Relaxed structures: R-3m PdCoO2(01-15) on C2/m Nb2Se(001)

5 cells of PdCoO2(01-15) on 4 of Nb2Se(001), with [1-321] along [1-10]; the film is strained by −0.2% and −5.0% in the plane and +2.8% along its normal. The learned potential PET-MAD placed the film on the substrate, for up to three pairs of terminations. DFT then relaxed up to 6 Å on each side of the interface, with the rest of the substrate held and the rest of the film rigid, and the same atoms of each slab alone.

The interface (30 Co, 64 Nb, 60 O, 30 Pd and 32 Se atoms), relaxed in r2SCAN+rVV10:
216
Lattice="1.7132 6.9977 0 -13.7055 0 0 0 0 43.2" pbc="T T F"
Se -10.283 1.234 6.996
Se -6.857 1.234 6.996
Se -3.431 1.234 6.996
Se -0.004 1.234 6.996
Nb -11.997 3.225 7.216
Nb -8.57 3.225 7.216
Nb -5.144 3.225 7.216
Nb -1.717 3.225 7.216
Se -10.283 5.236 7.388
Se -6.856 5.236 7.388
Se -3.43 5.236 7.388
Se -0.004 5.236 7.388
Nb -11.994 0.485 9.038
Nb -8.568 0.485 9.038
Nb -5.142 0.485 9.038
Nb -1.715 0.485 9.038
Nb -10.283 2.92 9.259
Nb -6.856 2.92 9.259
Nb -3.43 2.92 9.259
Nb -0.004 2.92 9.259
Nb -11.997 5.219 9.447
Nb -8.57 5.219 9.447
Nb -5.144 5.219 9.447
Nb -1.717 5.219 9.447
Nb -10.279 0.61 11.364
Nb -6.853 0.61 11.364
Nb -3.426 0.61 11.364
Nb 0 0.61 11.364
Nb -11.992 2.841 11.556
Nb -8.566 2.841 11.556
Nb -5.14 2.841 11.556
Nb -1.713 2.841 11.556
Nb -10.279 5.236 11.769
Nb -6.853 5.236 11.769
Nb -3.426 5.236 11.769
Nb 0 5.236 11.769
Se -11.992 0.57 13.354
Se -8.566 0.57 13.354
Se -5.14 0.57 13.354
Se -1.713 0.57 13.354
Se -11.992 4.571 13.759
Se -8.566 4.571 13.759
Se -5.14 4.571 13.759
Se -1.713 4.571 13.759
Nb -10.279 2.57 13.919
Nb -6.853 2.57 13.919
Nb -3.426 2.57 13.919
Nb 0 2.57 13.919
Nb -11.992 3.608 16.206
Nb -8.566 3.608 16.206
Nb -5.14 3.608 16.206
Nb -1.713 3.608 16.206
Se -10.279 1.607 16.366
Se -6.853 1.607 16.366
Se -3.426 1.607 16.366
Se 0 1.607 16.366
Se -10.279 5.608 16.771
Se -6.853 5.608 16.771
Se -3.426 5.608 16.771
Se 0 5.608 16.771
Nb -11.992 0.942 18.356
Nb -8.566 0.942 18.356
Nb -5.14 0.942 18.356
Nb -1.713 0.942 18.356
Nb -10.279 3.337 18.569
Nb -6.853 3.337 18.569
Nb -3.426 3.337 18.569
Nb 0 3.337 18.569
Nb -11.983 5.583 18.783
Nb -8.565 5.574 18.77
Nb -5.141 5.554 18.75
Nb -1.706 5.555 18.758
Nb -6.878 1.026 20.598
Nb -3.401 1.021 20.595
Nb -10.284 1.078 20.684
Nb 0.023 1.073 20.693
Nb -11.982 3.3 20.881
Nb -8.541 3.29 20.919
Nb -5.145 3.251 20.905
Nb -1.724 3.252 20.911
Nb -10.248 5.636 21.03
Nb -6.849 5.633 21.089
Nb -3.447 5.568 21.077
Nb -0.052 5.615 21.055
Se -5.136 0.859 22.451
Se -8.541 1.046 22.572
Se -1.742 1.021 22.588
Se -11.978 1.052 22.66
Se -11.966 5.061 23.007
Se -1.742 4.841 23.12
Se -8.513 4.876 23.132
Se -5.14 5.01 23.097
Nb -6.63 2.837 23.477
Nb -3.667 2.818 23.466
Nb -10.405 3.036 23.737
Nb 0.174 3.051 23.734
Pd -13.492 0.745 24.787
Pd -10.694 0.711 24.807
Pd -2.518 0.734 24.816
Pd -7.948 0.756 24.83
Pd -5.227 0.786 24.807
O -11.964 3.311 25.333
O -9.292 3.371 25.504
O -6.491 3.409 25.473
O -3.7 3.421 25.459
O -0.918 3.393 25.509
Co -7.868 4.648 25.68
Co -10.604 4.661 25.727
Co -5.088 4.674 25.664
Co -2.305 4.675 25.667
Co 0.424 4.671 25.728
O -11.928 5.926 25.927
O -9.227 5.886 25.92
O -6.482 5.898 25.882
O -3.685 5.923 25.87
O -0.924 5.911 25.919
Pd -12.088 1.863 26.79
Pd -9.365 1.871 26.836
Pd -6.607 1.896 26.827
Pd -3.852 1.906 26.817
Pd -1.108 1.887 26.832
O -7.814 4.718 27.601
O -5.061 4.726 27.574
O -2.318 4.731 27.59
O -10.56 4.741 27.677
O 0.43 4.747 27.678
Co -11.904 6 27.812
Co -9.169 5.979 27.798
Co -6.426 5.975 27.773
Co -3.677 5.987 27.765
Co -0.936 5.991 27.799
O -9.49 0.245 27.973
O -12.226 0.268 27.982
O -6.753 0.252 27.955
O -4.011 0.266 27.958
O -1.272 0.27 27.982
Pd -7.952 3.17 28.839
Pd -5.205 3.179 28.83
Pd -2.459 3.181 28.834
Pd -10.693 3.175 28.866
Pd 0.288 3.18 28.864
O -11.88 6.085 29.709
O -9.133 6.075 29.699
O -6.391 6.069 29.683
O -3.654 6.072 29.678
O -0.921 6.082 29.699
Co -12.206 0.336 29.868
Co -9.464 0.33 29.86
Co -6.726 0.333 29.852
Co -3.99 0.341 29.855
Co -1.248 0.341 29.866
O -10.822 1.588 30.035
O -8.084 1.592 30.031
O -5.347 1.601 30.028
O -2.605 1.603 30.031
O 0.14 1.593 30.035
Pd -12.016 4.499 30.898
Pd -9.275 4.499 30.898
Pd -6.534 4.499 30.898
Pd -3.792 4.499 30.898
Pd -1.051 4.499 30.898
O -12.185 0.413 31.749
O -9.444 0.413 31.749
O -6.703 0.413 31.749
O -3.962 0.413 31.749
O -1.22 0.413 31.749
Co -10.8 1.674 31.93
Co -8.059 1.674 31.93
Co -5.317 1.674 31.93
Co -2.576 1.674 31.93
Co 0.165 1.674 31.93
O -12.158 2.923 32.094
O -9.416 2.923 32.094
O -6.675 2.923 32.094
O -3.934 2.923 32.094
O -1.193 2.923 32.094
Pd -10.612 5.835 32.938
Pd -7.871 5.835 32.938
Pd -5.13 5.835 32.938
Pd -2.389 5.835 32.938
Pd 0.352 5.835 32.938
O -10.773 1.747 33.83
O -8.032 1.747 33.83
O -5.291 1.747 33.83
O -2.55 1.747 33.83
O 0.191 1.747 33.83
Co -12.129 3.005 34.007
Co -9.388 3.005 34.007
Co -6.647 3.005 34.007
Co -3.906 3.005 34.007
Co -1.165 3.005 34.007
O -10.749 4.25 34.131
O -8.008 4.25 34.131
O -5.267 4.25 34.131
O -2.525 4.25 34.131
O 0.216 4.25 34.131
Pd -13.667 0.114 34.972
Pd -10.926 0.114 34.972
Pd -8.184 0.114 34.972
Pd -5.443 0.114 34.972
Pd -2.702 0.114 34.972
O -12.099 3.155 35.88
O -9.358 3.155 35.88
O -6.616 3.155 35.88
O -3.875 3.155 35.88
O -1.134 3.155 35.88
Co -10.724 4.414 35.955
Co -7.983 4.414 35.955
Co -5.242 4.414 35.955
Co -2.5 4.414 35.955
Co 0.241 4.414 35.955
O -12.086 5.599 36.207
O -9.345 5.599 36.207
O -6.604 5.599 36.207
O -3.863 5.599 36.207
O -1.122 5.599 36.207

The strained slab of R-3m PdCoO2(01-15) alone (30 Co, 60 O and 30 Pd atoms), relaxed in r2SCAN+rVV10:
120
Lattice="1.7132 6.9977 0 -13.7055 0 0 0 0 25.6" pbc="T T F"
Pd -10.802 0.68 7.121
Pd -8.061 0.68 7.121
Pd -5.32 0.68 7.121
Pd -2.579 0.68 7.121
Pd 0.162 0.68 7.121
O -11.945 3.459 7.813
O -9.204 3.459 7.813
O -6.463 3.459 7.813
O -3.722 3.459 7.813
O -0.981 3.459 7.813
Co -10.566 4.646 8.035
Co -7.825 4.646 8.035
Co -5.084 4.646 8.035
Co -2.343 4.646 8.035
Co 0.398 4.646 8.035
O -11.928 5.937 8.133
O -9.187 5.937 8.133
O -6.446 5.937 8.133
O -3.705 5.937 8.133
O -0.964 5.936 8.133
Pd -12.09 1.954 9.075
Pd -9.349 1.954 9.075
Pd -6.607 1.954 9.075
Pd -3.866 1.954 9.075
Pd -1.125 1.954 9.075
O -10.546 4.815 9.887
O -7.805 4.816 9.887
O -5.064 4.815 9.887
O -2.323 4.815 9.887
O 0.418 4.815 9.887
Co -11.904 6.069 10.045
Co -9.163 6.069 10.045
Co -6.422 6.069 10.045
Co -3.68 6.069 10.045
Co -0.939 6.069 10.045
O -12.234 0.33 10.224
O -9.493 0.33 10.224
O -6.752 0.33 10.224
O -4.011 0.33 10.224
O -1.27 0.33 10.224
Pd -10.686 3.243 11.093
Pd -7.945 3.243 11.093
Pd -5.204 3.243 11.093
Pd -2.463 3.243 11.093
Pd 0.279 3.243 11.093
O -11.879 6.147 11.944
O -9.138 6.147 11.944
O -6.397 6.147 11.943
O -3.656 6.147 11.944
O -0.915 6.147 11.943
Co -12.21 0.406 12.113
Co -9.469 0.406 12.113
Co -6.728 0.406 12.113
Co -3.987 0.406 12.113
Co -1.246 0.406 12.113
O -10.826 1.665 12.283
O -8.085 1.665 12.283
O -5.344 1.665 12.283
O -2.603 1.665 12.283
O 0.138 1.665 12.283
Pd -12.016 4.57 13.151
Pd -9.275 4.57 13.151
Pd -6.534 4.57 13.151
Pd -3.793 4.57 13.151
Pd -1.052 4.57 13.151
O -12.186 0.484 14.002
O -9.444 0.484 14.002
O -6.703 0.484 14.002
O -3.962 0.484 14.002
O -1.221 0.484 14.002
Co -10.8 1.745 14.182
Co -8.059 1.745 14.182
Co -5.318 1.745 14.182
Co -2.577 1.745 14.182
Co 0.164 1.745 14.182
O -12.158 2.994 14.347
O -9.417 2.994 14.347
O -6.676 2.994 14.347
O -3.935 2.994 14.347
O -1.194 2.994 14.347
Pd -10.613 5.906 15.191
Pd -7.872 5.906 15.191
Pd -5.131 5.906 15.191
Pd -2.39 5.906 15.191
Pd 0.352 5.906 15.191
O -10.774 1.818 16.082
O -8.033 1.818 16.082
O -5.292 1.818 16.082
O -2.551 1.818 16.082
O 0.19 1.818 16.082
Co -12.13 3.076 16.259
Co -9.389 3.076 16.259
Co -6.648 3.076 16.259
Co -3.907 3.076 16.259
Co -1.166 3.076 16.259
O -10.749 4.322 16.383
O -8.008 4.322 16.383
O -5.267 4.322 16.383
O -2.526 4.322 16.383
O 0.215 4.322 16.383
Pd -10.926 0.185 17.225
Pd -8.185 0.185 17.225
Pd -5.444 0.185 17.225
Pd -2.703 0.185 17.225
Pd 0.038 0.185 17.225
O -12.099 3.226 18.132
O -9.358 3.226 18.132
O -6.617 3.226 18.132
O -3.876 3.226 18.132
O -1.135 3.226 18.132
Co -10.724 4.486 18.208
Co -7.983 4.486 18.208
Co -5.242 4.486 18.208
Co -2.501 4.486 18.208
Co 0.24 4.486 18.208
O -12.087 5.67 18.46
O -9.346 5.67 18.46
O -6.605 5.67 18.46
O -3.863 5.67 18.46
O -1.122 5.67 18.46

The interface (30 Co, 64 Nb, 60 O, 30 Pd and 32 Se atoms), relaxed in r2SCAN+rVV10:
216
Lattice="1.7132 6.9977 0 -13.7055 0 0 0 0 43.2" pbc="T T F"
Se -10.283 1.234 6.928
Se -6.857 1.234 6.928
Se -3.431 1.234 6.928
Se -0.004 1.234 6.928
Nb -11.997 3.225 7.149
Nb -8.57 3.225 7.149
Nb -5.144 3.225 7.149
Nb -1.717 3.225 7.149
Se -10.283 5.236 7.321
Se -6.856 5.236 7.321
Se -3.43 5.236 7.321
Se -0.004 5.236 7.321
Nb -11.994 0.485 8.971
Nb -8.568 0.485 8.971
Nb -5.142 0.485 8.971
Nb -1.715 0.485 8.971
Nb -10.283 2.92 9.191
Nb -6.856 2.92 9.191
Nb -3.43 2.92 9.191
Nb -0.004 2.92 9.191
Nb -11.997 5.219 9.38
Nb -8.57 5.219 9.38
Nb -5.144 5.219 9.38
Nb -1.717 5.219 9.38
Nb -10.279 0.61 11.297
Nb -6.853 0.61 11.297
Nb -3.426 0.61 11.297
Nb 0 0.61 11.297
Nb -11.992 2.841 11.489
Nb -8.566 2.841 11.489
Nb -5.14 2.841 11.489
Nb -1.713 2.841 11.489
Nb -10.279 5.236 11.702
Nb -6.853 5.236 11.702
Nb -3.426 5.236 11.702
Nb 0 5.236 11.702
Se -11.992 0.57 13.287
Se -8.566 0.57 13.287
Se -5.14 0.57 13.287
Se -1.713 0.57 13.287
Se -11.992 4.571 13.691
Se -8.566 4.571 13.691
Se -5.14 4.571 13.691
Se -1.713 4.571 13.691
Nb -10.279 2.57 13.852
Nb -6.853 2.57 13.852
Nb -3.426 2.57 13.852
Nb 0 2.57 13.852
Nb -11.992 3.608 16.139
Nb -8.566 3.608 16.139
Nb -5.14 3.608 16.139
Nb -1.713 3.608 16.139
Se -10.279 1.607 16.299
Se -6.853 1.607 16.299
Se -3.426 1.607 16.299
Se 0 1.607 16.299
Se -10.279 5.608 16.703
Se -6.853 5.608 16.703
Se -3.426 5.608 16.703
Se 0 5.608 16.703
Nb -11.992 0.942 18.289
Nb -8.566 0.942 18.289
Nb -5.14 0.942 18.289
Nb -1.713 0.942 18.289
Nb -10.279 3.337 18.502
Nb -6.853 3.337 18.502
Nb -3.426 3.337 18.502
Nb 0 3.337 18.502
Nb -11.992 5.566 18.687
Nb -8.566 5.559 18.693
Nb -5.134 5.562 18.689
Nb -1.709 5.576 18.683
Nb -10.305 1.013 20.584
Nb -6.841 1.031 20.582
Nb -3.437 1.038 20.601
Nb -0.004 1.029 20.6
Nb -11.98 3.249 20.812
Nb -8.567 3.241 20.79
Nb -5.156 3.258 20.812
Nb -1.716 3.277 20.765
Nb -10.31 5.64 20.992
Nb -6.853 5.633 20.994
Nb -3.45 5.695 20.968
Nb -0.001 5.684 20.974
Se -8.565 0.927 22.508
Se -1.716 0.916 22.55
Se -12.024 0.991 22.567
Se -5.131 0.993 22.565
Se -11.969 4.877 23.032
Se -5.165 4.896 23.039
Se -8.571 5.005 23.008
Se -1.734 5.066 22.988
Nb -3.287 3.049 23.07
Nb -0.159 3.048 23.054
Nb -10.163 2.986 23.387
Nb -6.979 2.99 23.392
O -8.56 2.491 24.824
O -3.134 2.349 24.939
O -0.305 2.357 24.934
O -11.231 2.367 24.977
O -5.903 2.361 24.98
Co -9.904 1.024 25.142
Co -7.25 1.023 25.143
Co -12.639 1.062 25.093
Co -4.519 1.055 25.096
Co -1.724 1.077 25.081
O -9.572 6.819 25.302
O -6.868 6.766 25.314
O -4.163 6.811 25.298
O -1.403 6.845 25.264
O 1.377 6.851 25.262
Pd -5.712 3.943 26.193
Pd -2.96 3.948 26.157
Pd -11.132 3.957 26.18
Pd -8.421 3.987 26.16
Pd -0.182 3.952 26.157
O -9.949 1.046 27.039
O -7.233 1.039 27.04
O -12.698 1.06 26.979
O -4.488 1.05 26.981
O -1.741 1.058 26.964
Co -1.412 6.801 27.141
Co 1.334 6.808 27.141
Co -9.629 6.802 27.174
Co -6.892 6.781 27.192
Co -4.155 6.789 27.169
O -2.791 5.539 27.337
O -0.049 5.549 27.329
O -11.014 5.555 27.344
O -8.279 5.541 27.371
O -5.533 5.532 27.363
Pd -12.564 2.63 28.196
Pd -9.82 2.626 28.222
Pd -7.091 2.621 28.223
Pd -4.343 2.622 28.198
Pd -1.601 2.628 28.188
O -9.664 6.721 29.08
O -6.916 6.713 29.091
O -4.172 6.716 29.077
O -1.436 6.723 29.06
O 1.302 6.727 29.06
Co -11.047 5.468 29.234
Co -8.304 5.464 29.246
Co -5.556 5.459 29.243
Co -2.814 5.46 29.231
Co -0.078 5.467 29.226
O -12.428 4.203 29.402
O -9.689 4.207 29.409
O -6.945 4.202 29.41
O -4.199 4.196 29.405
O -1.458 4.198 29.401
Pd -11.237 1.297 30.269
Pd -8.496 1.297 30.269
Pd -5.755 1.297 30.269
Pd -3.014 1.297 30.269
Pd -0.273 1.297 30.269
O -11.068 5.384 31.126
O -8.327 5.384 31.126
O -5.585 5.384 31.126
O -2.844 5.384 31.126
O -0.103 5.384 31.126
Co -12.452 4.122 31.299
Co -9.711 4.122 31.299
Co -6.97 4.122 31.299
Co -4.229 4.122 31.299
Co -1.488 4.122 31.299
O -11.095 2.866 31.482
O -8.353 2.866 31.482
O -5.612 2.866 31.482
O -2.871 2.866 31.482
O -0.13 2.866 31.482
Pd -10.927 6.964 32.314
Pd -8.186 6.964 32.314
Pd -5.445 6.964 32.314
Pd -2.704 6.964 32.314
Pd 0.038 6.964 32.314
O -12.477 4.047 33.189
O -9.736 4.047 33.189
O -6.995 4.047 33.189
O -4.254 4.047 33.189
O -1.513 4.047 33.189
Co -11.119 2.789 33.378
Co -8.378 2.789 33.378
Co -5.636 2.789 33.378
Co -2.895 2.789 33.378
Co -0.154 2.789 33.378
O -12.5 1.531 33.541
O -9.759 1.531 33.541
O -7.018 1.531 33.541
O -4.277 1.531 33.541
O -1.536 1.531 33.541
Pd -9.601 5.685 34.33
Pd -6.86 5.685 34.33
Pd -4.119 5.685 34.33
Pd -1.377 5.685 34.33
Pd 1.364 5.685 34.33
O -11.142 2.648 35.29
O -8.401 2.648 35.29
O -5.66 2.648 35.29
O -2.919 2.648 35.29
O -0.178 2.648 35.29
Co -12.524 1.353 35.398
Co -9.783 1.353 35.398
Co -7.042 1.353 35.398
Co -4.301 1.353 35.398
Co -1.56 1.353 35.398
O -11.162 0.165 35.64
O -8.421 0.165 35.64
O -5.679 0.165 35.64
O -2.938 0.165 35.64
O -0.197 0.165 35.64
Pd -11.056 4.417 36.273
Pd -8.314 4.417 36.273
Pd -5.573 4.417 36.273
Pd -2.832 4.417 36.273
Pd -0.091 4.417 36.273

The strained slab of R-3m PdCoO2(01-15) alone (30 Co, 60 O and 30 Pd atoms), relaxed in r2SCAN+rVV10:
120
Lattice="1.7132 6.9977 0 -13.7055 0 0 0 0 25.6" pbc="T T F"
O -11.302 2.342 7.171
O -8.561 2.342 7.171
O -5.819 2.342 7.171
O -3.078 2.342 7.171
O -0.337 2.342 7.171
Co -12.679 1.152 7.39
Co -9.938 1.152 7.39
Co -7.197 1.152 7.39
Co -4.456 1.152 7.39
Co -1.715 1.152 7.39
O -9.599 6.879 7.477
O -6.858 6.879 7.477
O -4.117 6.879 7.477
O -1.376 6.879 7.477
O 1.365 6.879 7.477
Pd -11.173 3.873 8.375
Pd -8.432 3.873 8.375
Pd -5.691 3.873 8.375
Pd -2.95 3.873 8.375
Pd -0.209 3.873 8.375
O -12.698 1.015 9.221
O -9.957 1.015 9.221
O -7.216 1.015 9.221
O -4.475 1.015 9.221
O -1.734 1.015 9.221
Co -9.627 6.761 9.347
Co -6.886 6.761 9.347
Co -4.145 6.761 9.347
Co -1.404 6.761 9.347
Co 1.337 6.761 9.347
O -11.011 5.503 9.527
O -8.27 5.503 9.527
O -5.529 5.503 9.527
O -2.788 5.503 9.527
O -0.046 5.503 9.527
Pd -12.562 2.592 10.404
Pd -9.821 2.592 10.404
Pd -7.08 2.592 10.404
Pd -4.339 2.592 10.404
Pd -1.598 2.592 10.404
O -9.653 6.683 11.26
O -6.912 6.683 11.26
O -4.171 6.683 11.26
O -1.43 6.683 11.26
O 1.312 6.683 11.26
Co -11.035 5.432 11.415
Co -8.294 5.432 11.415
Co -5.553 5.432 11.415
Co -2.812 5.432 11.415
Co -0.071 5.432 11.415
O -12.419 4.17 11.59
O -9.678 4.17 11.59
O -6.937 4.17 11.59
O -4.196 4.17 11.59
O -1.455 4.17 11.59
Pd -11.229 1.259 12.454
Pd -8.488 1.259 12.454
Pd -5.747 1.259 12.454
Pd -3.006 1.259 12.454
Pd -0.265 1.259 12.454
O -11.06 5.346 13.312
O -8.319 5.346 13.312
O -5.578 5.346 13.312
O -2.837 5.346 13.312
O -0.096 5.346 13.312
Co -12.445 4.084 13.484
Co -9.704 4.084 13.484
Co -6.963 4.084 13.484
Co -4.222 4.084 13.484
Co -1.48 4.084 13.484
O -11.087 2.828 13.667
O -8.346 2.828 13.667
O -5.605 2.828 13.667
O -2.864 2.828 13.667
O -0.123 2.828 13.667
Pd -10.919 6.926 14.499
Pd -8.178 6.926 14.499
Pd -5.437 6.926 14.499
Pd -2.696 6.926 14.499
Pd 0.045 6.926 14.499
O -12.47 4.009 15.374
O -9.729 4.009 15.374
O -6.988 4.009 15.374
O -4.247 4.009 15.374
O -1.506 4.009 15.374
Co -11.111 2.751 15.563
Co -8.37 2.751 15.563
Co -5.629 2.751 15.563
Co -2.888 2.751 15.563
Co -0.147 2.751 15.563
O -12.493 1.493 15.726
O -9.752 1.493 15.726
O -7.011 1.493 15.726
O -4.27 1.493 15.726
O -1.529 1.493 15.726
Pd -9.593 5.647 16.515
Pd -6.852 5.647 16.515
Pd -4.111 5.647 16.515
Pd -1.37 5.647 16.515
Pd 1.371 5.647 16.515
O -11.135 2.61 17.475
O -8.394 2.61 17.475
O -5.652 2.61 17.475
O -2.911 2.61 17.475
O -0.17 2.61 17.475
Co -12.516 1.315 17.582
Co -9.775 1.315 17.582
Co -7.034 1.315 17.582
Co -4.293 1.315 17.582
Co -1.552 1.315 17.582
O -11.154 0.127 17.825
O -8.413 0.127 17.825
O -5.672 0.127 17.825
O -2.931 0.127 17.825
O -0.19 0.127 17.825
Pd -11.048 4.379 18.458
Pd -8.307 4.379 18.458
Pd -5.566 4.379 18.458
Pd -2.825 4.379 18.458
Pd -0.084 4.379 18.458
